Relaxed surfaces of SF8 (C2/c)

Miller indices refer to the conventional cell with roughly a = 7.6 Å, b = 5.6 Å, c = 21.3 Å, beta = 92.7°. A slab's termination, or an adsorbate's site, needn't be the most stable one. Unless it was free, the lattice is the bulk crystal's, which may come from another functional.

A (110) slab (96 F and 12 S atoms), relaxed in r2SCAN+rVV10:
108
Lattice="4.7055 0 0 -0.8094 21.3089 0 0 0 26.7906" pbc="T T F"
F 2.754 5.194 6.715
F 3.02 2.143 6.895
F 0.317 3.107 6.931
F 0.147 0.885 6.95
F 3.914 5.854 7.128
S 4.278 2.053 7.833
F 1.206 7.509 7.912
F 1.549 15.813 7.856
F 4.025 8.687 7.982
F 1.28 9.726 8.083
F 3.695 11.582 8.071
F 1.825 12.778 8.093
F 3.799 13.804 8.115
F 2.698 16.507 8.243
F 3.529 1.006 8.739
F 3.705 3.222 8.721
F 0.834 1.963 8.768
S 0.591 8.571 8.9
S 3.105 12.704 9.003
F 0.017 18.168 9.009
F 2.846 19.362 8.989
F 1.202 4.844 9.157
F 0.107 20.386 9.17
F 2.356 5.473 9.633
F -0.099 7.415 9.714
F 1.866 8.457 9.814
F -0.021 9.631 9.89
F 2.414 11.607 9.896
F -0.317 12.627 9.91
F 2.514 13.83 9.932
S -0.63 19.244 9.962
F -0.017 15.526 10.271
F 1.145 16.136 10.752
F 3.344 18.1 10.757
F 0.605 19.127 10.93
F 3.425 20.317 10.913
F 1.737 0.829 11.388
F 4.571 2.039 11.388
F 4.171 5.089 11.414
F 1.846 3.051 11.452
F 0.638 5.673 11.906
S 1.131 1.947 12.317
F 2.707 7.363 12.404
F 0.822 8.547 12.464
F 2.786 9.586 12.474
F 0.485 11.486 12.478
F 3.308 12.666 12.541
F 2.95 15.736 12.521
F 0.57 13.708 12.555
F -0.589 16.337 13.004
F 0.41 0.846 13.181
F 2.396 1.853 13.247
F 0.53 3.066 13.249
S 2.114 8.469 13.357
S -0.104 12.589 13.434
F 1.48 17.992 13.541
F -0.387 19.205 13.544
F 1.599 20.212 13.609
F 2.598 4.722 13.787
F 1.44 7.35 14.236
F 3.407 8.393 14.249
F 3.765 5.323 14.27
F 1.524 9.572 14.313
F 3.929 11.472 14.317
F 1.188 12.511 14.327
F 4.008 13.695 14.387
S 0.878 19.112 14.474
F 1.372 15.385 14.885
F 0.164 18.007 15.339
F 2.544 15.969 15.376
F 2.144 19.019 15.403
F 0.273 20.229 15.402
F 3.29 0.741 15.878
F 1.405 1.931 15.86
F 3.371 2.959 16.033
F 0.864 4.923 16.039
F 2.027 5.533 16.52
S 2.639 1.814 16.828
F 4.201 7.228 16.859
F 2.327 8.431 16.881
F 4.301 9.451 16.894
F 2.031 11.428 16.9
F 0.144 12.602 16.976
F 2.109 13.644 17.077
F -0.347 15.585 17.157
F 1.902 0.672 17.621
F 0.808 16.214 17.634
F 3.869 1.697 17.802
F 1.993 2.89 17.782
S 3.61 8.355 17.788
S 1.418 12.487 17.891
F 1.175 19.095 18.022
F 3.01 17.836 18.07
F 3.186 20.053 18.052
F 4.017 4.551 18.547
F 2.916 7.255 18.675
F 0.185 8.281 18.697
F 3.02 9.476 18.719
F 0.73 11.332 18.708
F 2.69 12.372 18.809
F 0.461 5.245 18.935
F 0.804 13.55 18.879
S 2.437 19.005 18.957
F 2.801 15.205 19.662
F 1.863 20.173 19.84
F 1.692 17.952 19.86
F 3.695 18.915 19.896
F 3.961 15.865 20.076

A (001) slab (32 F and 4 S atoms), relaxed in r2SCAN+rVV10:
36
Lattice="4.7055 0 0 1.4095 4.4894 0 0 0 33.0415" pbc="T T F"
F 1.337 2.145 6.799
F 4.725 3.94 6.796
S 5.415 3.067 7.909
F 1.978 3.997 7.851
F 4.148 2.137 7.967
F 1.401 2.195 9.023
F 4.788 3.99 9.02
F 2.305 4.239 10.737
F 3.877 1.94 11.028
F 1.901 0.491 11.367
F 4.885 2.684 11.65
F 4.392 0.248 13.356
F 2.386 2.922 13.368
F 1.638 0.274 14.429
F 5.188 2.944 14.525
S 1.765 3.854 14.476
F 4.443 0.302 15.579
F 2.43 2.966 15.593
F 2.066 0.335 17.449
F 4.759 2.999 17.462
F 4.014 0.357 18.517
F 2.858 3.027 18.612
S 4.141 3.936 18.566
F 2.11 0.379 19.673
F 4.81 3.053 19.685
F 4.317 0.617 21.392
F 2.595 2.81 21.674
F 0.62 1.361 22.014
F 3.6 3.551 22.305
F 3.095 1.106 24.018
F 5.823 3.8 24.021
S 3.786 0.234 25.133
F 5.054 1.164 25.075
F 3.928 3.793 25.19
F 3.159 1.156 26.243
F 5.886 3.85 26.245

A (11-1) slab (96 F and 12 S atoms), relaxed in r2SCAN+rVV10 with the first 36 atoms held:
108
Lattice="4.7055 0 0 0.6001 21.6538 0 0 0 26.4212" pbc="T T F"
F 3.009 16.109 11.216
F 1.619 20.773 11.42
F 4.363 19.722 11.529
F 0.513 14.192 11.813
F 4.017 16.857 11.832
F 1.551 18.58 11.785
F 3.265 13.134 11.979
F 0.459 11.995 12.159
F 4.271 5.475 12.275
F 2.834 10.149 12.464
S 0.91 19.843 12.473
F 0.885 9.098 12.635
F 2.787 7.953 12.821
F 1.803 3.552 12.892
F 0.574 6.224 12.891
S 4.548 13.25 12.882
F 4.553 2.494 13.004
F 4.967 21.103 13.16
F 1.748 1.358 13.262
F 2.162 19.967 13.418
S 2.167 9.211 13.539
F 1.436 16.237 13.53
F 4.912 18.91 13.529
F 3.928 14.508 13.6
F 1.125 13.364 13.786
S 1.1 2.618 13.948
F 3.882 12.312 13.957
F 2.444 16.986 14.146
F 1.55 10.466 14.262
F 3.45 9.327 14.442
F 0.458 3.881 14.636
F 2.698 5.604 14.589
F 1.497 8.269 14.609
F 2.352 2.739 14.892
F 0.39 1.688 15.002
F 3.706 6.353 15.205
F 1.547 15.248 6.682
F 2.677 16.027 6.947
F 4.647 20.058 7.033
F 2.721 18.955 7.135
F 4.642 17.847 7.313
F 3.782 13.383 7.419
F 1.815 12.357 7.594
F 2.874 4.606 7.74
F 3.694 11.195 7.812
F 4.013 5.347 8.068
F 1.337 9.364 8.127
S 3.986 19.069 8.062
F 4.099 8.298 8.261
F 0.437 2.652 8.435
F 1.298 7.159 8.431
F 3.169 1.633 8.541
S 3.092 12.473 8.504
F 3.327 20.286 8.813
F 0.332 0.475 8.887
F 0.55 19.182 8.984
F 4.722 15.467 9.081
F 3.324 18.08 9.094
S 0.669 8.398 9.175
F 2.489 13.756 9.191
F 4.372 12.587 9.412
S 4.401 1.772 9.51
F 1.092 16.24 9.53
F 2.405 11.568 9.593
F 4.749 9.634 9.922
F 3.769 3.073 10.135
F 1.297 4.777 10.149
F 1.949 8.499 10.084
F 4.706 7.43 10.22
F 0.931 1.909 10.474
F 3.654 0.897 10.584
F 2.377 5.53 10.621
F 4.338 16.931 15.801
F 3.061 21.564 15.837
F 1.078 20.553 15.947
F 2.01 15.032 16.201
F 4.766 13.963 16.337
F 0.712 17.684 16.272
F 2.946 19.389 16.286
F 1.966 12.828 16.499
F 4.31 10.893 16.828
F 0.918 6.221 16.891
S 2.314 20.689 16.912
F 2.343 9.875 17.009
F 4.226 8.705 17.23
S 1.341 14.064 17.246
F 3.391 4.381 17.328
F 1.993 6.994 17.34
F 1.46 3.28 17.437
F 1.077 0.333 17.534
F 3.388 2.175 17.609
S 3.623 9.988 17.917
F 3.546 20.828 17.88
F 0.712 15.303 17.991
F 1.572 19.809 17.986
F 2.616 14.164 18.161
F 0.673 13.098 18.294
S 2.729 3.393 18.359
F 2.702 17.114 18.354
F 3.021 11.266 18.609
F 3.841 17.856 18.681
F 4.9 10.104 18.827
F 2.933 9.078 19.002
F 2.073 4.614 19.109
F 3.994 3.506 19.287
F 2.068 2.404 19.388
F 4.038 6.434 19.474
F 0.462 7.213 19.74

A (112) slab (96 F and 12 S atoms), relaxed in r2SCAN+rVV10:
108
Lattice="4.7055 0 0 1.0771 23.3529 0 0 0 26.1493" pbc="T T F"
F 1.308 4.347 6.832
F 1.27 7.32 6.85
F 4.074 8.364 7.342
F 2.484 4.699 7.502
F 2.668 23.104 7.486
F 3.396 15.55 7.849
F 3.386 18.538 7.828
F 4.458 0.921 7.93
F 1.316 9.306 7.853
S 0.638 7.919 8.16
F 1.491 19.628 8.231
F 1.75 1.786 8.378
F 4.662 6.533 8.466
F 4.584 15.892 8.502
F 3.743 11.048 8.559
S 1.003 0.456 8.763
F 3.439 20.522 8.834
F 1.908 7.476 8.976
F 1.88 12.153 9.049
F 4.236 3.788 9.108
S 2.709 19.155 9.107
F 1.328 22.481 9.152
F 1.982 17.786 9.383
F 4.712 8.516 9.473
F 3.861 13.069 9.482
F 3.333 23.346 9.593
F 0.714 4.101 9.784
S 3.155 11.713 9.858
F 0.414 1.158 10.045
F 3.93 18.683 9.98
F 2.452 10.357 10.24
F 1.636 15.025 10.15
F 2.027 19.771 10.386
F 4.432 11.272 10.664
F 2.81 15.407 10.808
F 2.733 5.475 10.94
F 2.594 2.523 11.106
F 2.565 12.382 11.156
F 0.837 6.531 11.443
F 4.186 21.305 11.578
F 3.745 2.866 11.823
F 2.793 7.496 11.869
F 4.851 16.707 12.003
F 2.3 22.404 12.026
S 2.126 6.12 12.244
F 4.725 13.789 12.174
F 2.969 17.807 12.456
F 4.268 23.331 12.496
F 1.457 4.743 12.613
F 0.486 9.231 12.6
F 1.174 14.134 12.885
F 4.942 18.729 12.925
S 3.562 21.971 12.86
F 3.416 5.709 13.046
F 3.299 10.282 13.104
F 2.85 20.616 13.225
F 0.836 1.858 13.264
S 4.23 17.373 13.289
F 1.524 6.761 13.549
F 0.553 11.248 13.536
F 3.524 16.014 13.653
F 4.823 21.537 13.694
S 4.589 9.872 13.905
F 1.99 2.203 13.975
F 0.786 16.94 14.123
F 2.941 22.637 14.147
F 3.922 8.496 14.281
F 2.97 13.125 14.327
F 3.606 18.039 14.572
F 1.173 9.46 14.707
F 4.15 3.61 14.993
F 4.121 13.469 15.043
F 3.982 10.517 15.209
F 3.905 0.585 15.342
F 2.283 4.719 15.486
F 1.06 19.574 15.763
F 4.263 5.634 15.909
F 0.374 0.967 15.999
F 1.595 14.834 16.104
F 3.862 20.662 16.169
S 3.56 4.279 16.291
F 1.295 11.891 16.365
F 4.459 15.999 16.556
F 2.854 2.923 16.667
F 2.003 7.476 16.676
F 1.105 21.559 16.766
F 2.479 12.204 17.042
F 1.759 16.864 16.997
S 5.083 20.19 17.042
F 4.835 3.839 17.101
F 4.807 8.515 17.174
F 4.354 18.822 17.315
S 1.007 15.536 17.386
F 2.131 0.1 17.648
F 2.972 4.944 17.59
F 2.053 9.458 17.683
F 4.965 14.205 17.771
F 1.596 19.716 17.918
S 1.372 8.072 17.99
F 2.257 15.07 18.219
F 3.319 0.442 18.301
F 0.693 6.686 18.297
F 4.406 20.806 18.321
F 4.231 11.293 18.648
F 5.124 16.24 18.663
F 2.641 7.628 18.807
F 0.739 8.671 19.299
F 0.701 11.644 19.317

A (111) slab (96 F and 12 S atoms), relaxed in r2SCAN+rVV10:
108
Lattice="4.7055 0 0 2.4866 21.8988 0 0 0 27.7474" pbc="T T F"
F 4.472 17.782 6.815
F 2.563 18.887 7.097
F 4.639 14.842 7.376
F 4.502 19.912 7.464
F 2.676 6.552 7.847
F 5.824 15.33 7.933
S 3.823 18.595 7.994
F 5.479 7.665 8.145
F 2.767 3.613 8.365
F 2.72 8.684 8.482
F 3.141 17.281 8.528
F 3.951 4.09 8.934
F 5.129 10.519 8.887
F 5.084 18.304 8.888
S 2.042 7.373 9.029
F 3.254 11.677 9.162
F 3.172 19.408 9.176
F 5.225 12.676 9.427
F 1.362 6.063 9.575
F 2.9 14.671 9.731
F 3.312 7.083 9.912
F 5.599 21.104 9.887
S 4.529 11.404 10.041
F 1.27 0.441 10.07
F 1.409 8.193 10.216
F 4.076 15.179 10.291
F 3.266 1.378 10.355
F 0.993 3.478 10.704
F 3.836 10.135 10.663
F 5.806 11.129 10.918
S 2.512 0.151 10.992
F 3.927 12.293 11.195
F 6.086 16.661 11.228
F 2.184 3.924 11.285
F 4.217 17.842 11.49
F 4.238 20.829 11.631
F 6.202 18.817 11.756
F 6.243 21.761 11.909
F 6.032 13.851 11.981
F 1.914 1.096 12.102
F 4.163 5.488 12.211
S 5.486 17.56 12.375
F 2.26 6.605 12.513
F 2.494 14.329 12.583
F 4.208 7.642 12.767
F 4.081 2.616 12.918
F 4.776 16.298 12.993
F 1.891 9.48 13.2
F 2.049 17.278 13.261
S 3.548 6.35 13.378
F 0.534 3.103 13.533
F 4.697 10.592 13.504
F 4.882 18.459 13.518
F 1.944 11.631 13.764
F 2.885 5.057 13.983
F 4.837 6.096 14.243
F 4.295 13.585 14.215
F 2.433 20.128 14.23
S 1.281 10.338 14.369
F 2.937 7.208 14.548
F 5.266 21.309 14.486
F 0.053 0.39 14.754
F 5.453 14.072 14.829
F 5.326 9.046 14.981
F 2.334 2.359 15.164
F 2.569 10.083 15.234
S 6.535 21.027 15.372
F 5.371 11.2 15.537
F 2.915 15.592 15.645
F 3.502 2.837 15.766
F 5.777 16.826 15.838
F 5.819 19.77 15.992
F 3.077 17.758 16.116
F 3.098 20.745 16.258
F 3.448 0.027 16.52
F 2.645 12.764 16.462
F 0.902 4.395 16.553
F 3.728 5.559 16.83
S 2.317 16.537 16.756
F 3.836 13.21 17.043
F 0.993 6.553 17.085
F 6.268 15.31 17.392
F 0.752 1.509 17.457
F 3.419 8.495 17.532
S 5.005 5.284 17.706
F 3.558 16.247 17.678
F 1.516 9.605 17.836
F 6.422 17.483 17.86
F 1.929 2.017 18.017
F 3.467 10.625 18.172
F 4.309 4.012 18.321
F 1.575 5.011 18.585
F 4.144 19.179 18.572
S 2.786 9.315 18.719
F 5.583 12.598 18.814
F 4.405 6.169 18.86
F 6.936 20.283 18.859
F 4.174 21.306 19.219
F 2.109 8.004 19.266
F 2.062 13.075 19.383
F 4.055 9.023 19.603
F 3.71 1.358 19.814
S 3.492 19.991 19.753
F 2.152 10.136 19.9
F 2.813 18.675 20.283
F 4.895 1.846 20.371
F 4.752 19.7 20.65
F 2.843 20.805 20.932

A (11-3) slab (96 F and 12 S atoms), relaxed in r2SCAN+rVV10:
108
Lattice="4.7055 0 0 -1.2864 24.8889 0 0 0 26.0001" pbc="T T F"
F 0.319 13.742 6.899
F 1.536 16.047 7.291
F 3.103 12.766 7.443
F 0.307 1.631 7.742
F 2.323 17.056 7.855
F 2.803 22.006 7.919
F 0.322 11.791 7.969
F 1.424 4.053 8.118
F 3.068 0.683 8.249
S -0.317 13.203 8.237
F 0.893 20.965 8.377
F 3.749 14.617 8.5
F 2.227 5.038 8.7
F 2.736 10.091 8.819
F 2.829 20.03 8.948
F -1.023 24.639 8.932
F 0.972 13.638 9.026
S 4.312 1.173 9.077
F 3.661 2.598 9.223
F -0.23 17.379 9.213
S 2.141 21.419 9.219
F 0.809 9.089 9.286
F 1.449 22.807 9.496
F 3.753 12.669 9.574
F 2.732 8.101 9.817
F 0.564 18.382 9.778
F 0.856 1.659 9.9
F 4.386 5.415 10.046
S 2.078 9.5 10.12
F 3.392 21.872 10.059
F 3.606 0.717 10.407
F 1.425 10.899 10.431
F 1.477 20.835 10.524
F 0.476 6.431 10.584
F 1.884 15.978 10.722
F 3.348 9.912 10.951
F -0.059 15.027 11.253
F 1.416 8.908 11.422
F 2.93 18.39 11.408
F 1.811 4.014 11.584
F 1.851 14.016 11.771
F -0.305 24.213 11.774
F -0.983 19.427 11.911
F -0.144 3.071 12.079
S 1.232 15.437 12.051
F 2.838 6.438 12.237
F 0.611 16.857 12.325
F 2.442 23.272 12.265
F -0.463 12.313 12.618
F 1.758 2.083 12.688
F 3.648 7.451 12.762
S 1.121 3.506 12.907
F 2.524 15.845 12.85
F -0.366 22.28 12.874
F 0.489 4.931 13.126
F 2.305 11.366 13.15
S -0.998 23.705 13.093
F 1.181 19.76 13.238
F 4.357 0.24 13.312
F 0.586 14.898 13.382
F 2.387 3.939 13.735
F -0.487 10.354 13.675
F 1.99 20.773 13.763
S 3.596 11.774 13.949
F 0.267 24.14 13.921
F 1.106 7.784 14.089
F 0.428 2.998 14.226
F 2.977 13.195 14.229
F 3.018 23.197 14.416
F 1.899 8.821 14.592
F 3.413 18.303 14.578
F 0.182 12.184 14.747
F 1.48 17.299 15.049
F 2.945 11.233 15.278
F -0.353 20.78 15.416
F 3.352 6.376 15.476
F 2.509 1.605 15.593
F 3.404 16.312 15.569
F 1.437 5.339 15.941
S 2.751 17.711 15.88
F 0.443 21.796 15.954
F 0.553 0.663 16.1
F -0.441 8.829 16.222
F 2.097 19.11 16.183
F 1.076 14.542 16.426
F 3.379 4.404 16.504
F -0.686 18.122 16.714
S 2.688 5.792 16.781
F 0.353 9.832 16.787
F 1.167 24.613 16.777
S 1.802 1.149 16.923
F 3.857 13.573 16.975
F 1.146 2.572 17.068
F 1.999 7.181 17.053
F 2.093 17.12 17.181
F 2.601 22.173 17.3
F 1.079 12.594 17.501
F 3.936 6.246 17.623
F 3.047 1.639 17.751
S 0.44 14.008 17.763
F 3.404 23.158 17.882
F -0.199 15.42 18.031
F 2.026 5.205 18.081
F 2.505 10.155 18.145
F 1.102 0.691 18.258
F 1.726 14.445 18.557
F 3.293 11.164 18.709
F -0.196 13.469 19.101

A (11-2) slab (96 F and 12 S atoms), relaxed in r2SCAN+rVV10 with the first 44 atoms held:
108
Lattice="4.7055 0 0 2.0096 22.8914 0 0 0 27.4961" pbc="T T F"
F 2.698 6.191 11.181
F 4.675 14.72 11.344
F 3.571 21.702 11.438
F 0.458 4.51 11.559
F 3.706 7.044 11.641
F 1.869 13.637 11.741
F 6.321 20.686 11.751
F 2.352 3.438 12.031
S 5.957 15.008 12.209
F 0.39 2.428 12.341
F 2.845 18.064 12.268
F 4.243 11.885 12.397
F 5.338 16.381 12.67
F 3.853 18.918 12.728
F 2.294 10.886 12.767
F 0.975 7.262 13.113
F 2.534 15.294 13.074
F 4.196 9.799 13.171
F 5.291 14.295 13.444
F 2.428 0.861 13.5
F 1.983 8.116 13.573
S 3.577 11.172 13.632
F 2.477 22.742 13.809
F 3.213 5.494 14.09
F 2.96 12.543 14.1
F 5.828 19.136 14.2
F 4.37 21.671 14.281
F 1.257 4.478 14.403
F 4.859 11.46 14.496
S 1.719 0.152 14.713
F 2.131 19.989 14.659
F 3.157 3.413 14.875
F 2.906 10.454 14.863
F 1.071 1.52 15.143
F 3.332 17.37 15.155
S 2.509 4.781 15.305
F 4.107 7.835 15.359
F 6.084 16.364 15.522
F 2.971 0.455 15.616
F 1.868 6.154 15.737
F 5.116 8.689 15.818
F 3.278 15.282 15.919
F 3.025 22.331 15.929
F 3.761 5.082 16.209
F 5.078 14.171 6.857
F 3.146 13.141 7.243
F 5.06 12.08 7.618
F 1.571 16.405 7.672
S 4.433 13.441 8.096
F 2.728 10.285 8.289
F 2.384 17.307 8.366
F 5.486 9.275 8.63
F 3.805 14.804 8.569
F 4.238 5.527 8.838
F 5.724 13.738 8.943
F 2.68 8.186 9.031
F 0.597 6.385 9.127
F 3.788 12.716 9.335
F 3.008 22.14 9.332
S 2.056 9.552 9.508
F 5.765 21.113 9.635
F 1.807 3.851 9.915
F 4.49 17.437 9.856
F 1.434 10.915 9.99
F 2.956 20.045 10.089
F 4.56 2.83 10.22
F 3.335 9.83 10.38
F 5.397 18.312 10.46
S 2.313 21.41 10.539
F 1.751 1.768 10.701
F 1.382 8.817 10.726
F 1.922 15.726 10.978
F 6.369 22.771 10.99
S 1.101 3.137 11.129
S 2.661 16.652 16.386
F 1.801 4.072 16.519
F 4.289 19.751 16.488
F 5.674 13.462 16.565
F 2.04 18.024 16.848
F 3.716 12.477 16.931
F 5.194 20.642 17.073
F 3.939 16.939 17.255
F 5.608 11.387 17.369
F 2.317 8.868 17.509
F 1.992 15.935 17.617
F 3.903 2.489 17.65
F 3.4 9.706 17.794
S 4.992 12.77 17.804
F 1.943 1.479 17.98
F 4.376 14.149 18.245
F 4.808 7.152 18.284
F 3.841 0.429 18.485
F 2.883 6.083 18.607
F 2.586 20.811 18.557
F 1.56 13.065 18.677
S 3.192 1.808 18.878
F 4.817 5.04 18.981
F 4.307 12.072 19.038
F 2.539 3.185 19.27
F 3.412 21.694 19.259
S 4.153 6.375 19.487
F 4.436 2.141 19.782
F 3.493 7.714 19.991
F 5.446 9.578 20.001
F 2.487 1.123 20.109
F 1.87 10.395 20.102
F 0.714 6.67 20.372
F 3.498 5.598 20.687

A (010) slab (128 F and 16 S atoms), relaxed in r2SCAN+rVV10:
144
Lattice="7.586 0 0 -1.0041 21.3006 0 0 0 25.5388" pbc="T T F"
F 6.289 13.694 6.841
F -0.209 18.257 6.841
F 6.285 11.47 6.957
F -0.205 20.481 6.957
F 0.568 15.556 7.609
F 5.512 16.395 7.609
F 4.308 15.751 7.912
F 1.772 16.2 7.912
F 0.275 12.635 8.003
F 4.715 12.643 8.008
S 6.288 12.638 8.01
S -0.208 19.313 8.01
F 1.364 19.308 8.008
F 5.805 19.316 8.003
F 2.954 3.102 8.108
F 4.13 7.549 8.108
F 2.855 0.879 8.182
F 4.229 9.771 8.182
F 4.871 4.837 8.886
F 2.213 5.814 8.886
F 6.291 13.807 9.065
F -0.211 18.144 9.065
F 1.298 2.097 9.201
F 1.009 5.163 9.17
F 6.075 5.488 9.17
F 5.786 8.554 9.201
F 6.29 11.586 9.181
F -0.21 20.365 9.181
S 2.869 2.027 9.257
F 4.439 1.956 9.303
S 4.215 8.623 9.257
F 2.645 8.694 9.303
F 2.365 11.596 9.674
F 2.454 13.818 9.654
F 3.626 18.133 9.654
F 3.715 20.355 9.674
F 2.886 3.177 10.333
F 4.198 7.474 10.333
F 2.781 0.957 10.408
F 4.303 9.693 10.408
F 0.482 15.767 10.558
F 5.598 16.184 10.558
F 4.006 12.654 10.742
F 2.073 19.297 10.742
S 2.435 12.715 10.777
F 0.864 12.775 10.812
F 4.384 15.544 10.828
F 1.696 16.407 10.828
S 3.645 19.236 10.777
F 5.216 19.176 10.812
F 6.662 0.901 10.945
F 6.731 3.126 10.887
F 0.353 7.525 10.887
F 0.422 9.75 10.945
F 4.786 5.119 11.829
F 2.297 5.531 11.829
F 2.421 11.612 11.902
F 2.502 13.837 11.881
F 3.578 18.114 11.881
F 3.658 20.339 11.902
F 0.674 1.989 12.038
S 6.688 2.042 12.028
F 5.117 2.093 12.017
S 0.396 8.608 12.028
F 1.967 8.557 12.017
F 6.41 8.661 12.038
F 1.086 4.884 12.091
F 5.998 5.766 12.091
F 6.139 11.613 12.366
F 6.218 13.835 12.426
F -0.139 18.116 12.426
F -0.059 20.338 12.366
F 6.72 3.185 13.113
F 0.363 7.466 13.113
F 6.641 0.963 13.173
F 0.443 9.688 13.173
F 0.584 15.534 13.448
F 5.496 16.417 13.448
F 0.172 12.639 13.501
F 4.615 12.743 13.522
S 6.186 12.692 13.51
F 1.465 19.208 13.522
S -0.106 19.259 13.51
F 5.908 19.311 13.501
F 2.923 0.962 13.637
F 4.161 9.688 13.637
F 3.004 3.187 13.658
F 4.08 7.464 13.658
F 4.284 15.77 13.71
F 1.795 16.181 13.71
F 6.16 11.551 14.594
F -0.08 20.4 14.594
F 1.366 2.124 14.727
F 4.886 4.894 14.711
F 2.198 5.756 14.711
F 5.718 8.526 14.727
F 6.229 13.776 14.652
F -0.149 18.175 14.652
F 4.508 2.003 14.797
S 2.937 2.064 14.762
F 2.575 8.647 14.797
S 4.147 8.586 14.762
F 0.984 5.117 14.981
F 6.1 5.534 14.981
F 2.278 11.608 15.131
F 3.801 20.343 15.131
F 2.384 13.827 15.206
F 3.696 18.124 15.206
F 2.867 0.945 15.865
F 2.956 3.168 15.884
F 4.128 7.482 15.884
F 4.217 9.705 15.865
F 3.937 12.606 16.236
F 2.143 19.345 16.236
F 0.796 12.747 16.338
S 2.367 12.677 16.282
F 5.284 19.204 16.338
S 3.713 19.274 16.282
F 6.792 0.936 16.358
F 0.292 9.715 16.358
F 0.507 15.813 16.368
F 5.573 16.138 16.368
F 6.793 3.157 16.474
F 0.291 7.494 16.474
F 4.369 15.487 16.653
F 1.711 16.464 16.653
F 2.353 11.529 17.357
F 2.452 13.752 17.431
F 3.628 18.199 17.431
F 3.727 20.422 17.357
F 0.777 1.985 17.536
F 5.217 1.993 17.531
S 6.79 1.988 17.529
S 0.294 8.662 17.529
F 1.866 8.658 17.531
F 6.307 8.665 17.536
F 4.81 5.101 17.627
F 2.274 5.549 17.627
F 1.07 4.906 17.93
F 6.014 5.744 17.93
F 6.787 0.819 18.582
F 0.297 9.831 18.582
F 6.791 3.044 18.698
F 0.293 7.607 18.698

A (113) slab (96 F and 12 S atoms), relaxed in r2SCAN+rVV10:
108
Lattice="4.7055 0 0 -0.3324 25.5239 0 0 0 24.9413" pbc="T T F"
F 3.939 10.218 6.728
F 3.413 14.808 6.721
F 3.393 17.767 7.143
F 2.051 11.249 7.294
F -0.102 15.058 7.409
F 2.66 22.353 7.439
F 2.735 1.601 7.487
F 1.491 18.776 7.696
F 4.009 12.094 7.926
F 2.757 4.601 7.995
F 0.819 23.444 8.045
S 3.297 10.698 8.081
F 3.906 1.845 8.211
F 2.584 9.304 8.239
F 3.434 19.589 8.42
S 2.714 18.191 8.496
F 1.996 16.792 8.576
F 2.815 24.242 8.61
F 0.848 5.521 8.673
S 2.071 22.868 8.804
F 4.544 10.15 8.867
F 1.651 13.91 8.9
F 1.322 21.497 9.001
F 3.939 17.609 9.294
F 1.443 3.51 9.422
S 2.117 4.932 9.393
F 2.789 6.356 9.363
F 2.653 11.178 9.437
F 0.944 0.635 9.621
F 2.834 14.182 9.595
F 3.326 22.295 9.56
F 2.029 18.616 9.849
F 3.389 4.346 10.112
F 1.482 23.381 10.172
F 2.13 0.829 10.336
F 0.48 7.865 10.46
F 0.029 12.395 10.745
F 1.48 5.259 10.795
F 0.142 15.308 10.982
F 3.294 8.82 11.13
F 4.202 19.957 11.228
F 3.666 24.563 11.408
F 1.2 12.62 11.477
F 2.961 16.326 11.583
F 4.164 2.017 11.693
F 0.549 9.68 11.744
F 2.311 20.975 11.825
S 4.575 8.263 11.854
F 3.898 6.846 11.969
F 0.224 17.175 12.189
F 0.11 24.809 12.166
S 4.221 15.779 12.35
F 2.269 2.978 12.364
F 4.275 21.828 12.432
F 3.518 14.379 12.509
F 1.15 7.706 12.578
S 3.572 20.428 12.592
F 2.977 11.398 12.775
F 2.862 19.032 12.753
F 4.226 3.837 12.972
S 3.549 2.42 13.087
F 0.775 15.232 13.116
F 2.87 1.004 13.197
F 3.961 8.667 13.248
F 0.126 19.881 13.358
F 4.126 11.644 13.533
F 1.887 23.587 13.464
F 3.59 16.25 13.713
F 0.125 1.863 13.811
F 2.944 20.899 13.959
F 1.939 5.424 14.147
F 3.057 23.812 14.196
F 2.939 2.819 14.481
F 1.289 9.854 14.606
F 0.031 6.337 14.829
F 1.605 12.826 14.769
F 1.058 17.591 15.092
F 2.476 10.049 15.32
F 0.252 22.026 15.346
F 4.467 13.912 15.381
S 1.302 5.751 15.548
F 1.976 7.174 15.519
F 0.433 25.029 15.504
F 0.63 4.327 15.578
F 3.854 18.598 15.647
F 1.764 14.71 15.94
F 1.435 22.297 16.041
F 3.58 0.533 16.075
S 1.016 13.339 16.138
F 2.571 5.162 16.269
F 0.272 11.965 16.331
S 0.373 18.016 16.445
F 1.091 19.415 16.365
F 4.359 16.618 16.522
F 0.835 1.379 16.702
F 4.219 8.838 16.73
F 0.663 6.082 16.947
F 2.268 12.763 16.896
S -0.21 25.509 16.86
F 3.783 24.113 17.016
F 1.596 17.431 17.245
F 0.684 9.082 17.454
F 0.427 13.855 17.502
F 3.189 21.15 17.532
F 1.036 24.958 17.647
F 4.399 18.44 17.798
F 4.185 0.465 18.213
F 4.379 21.399 18.221
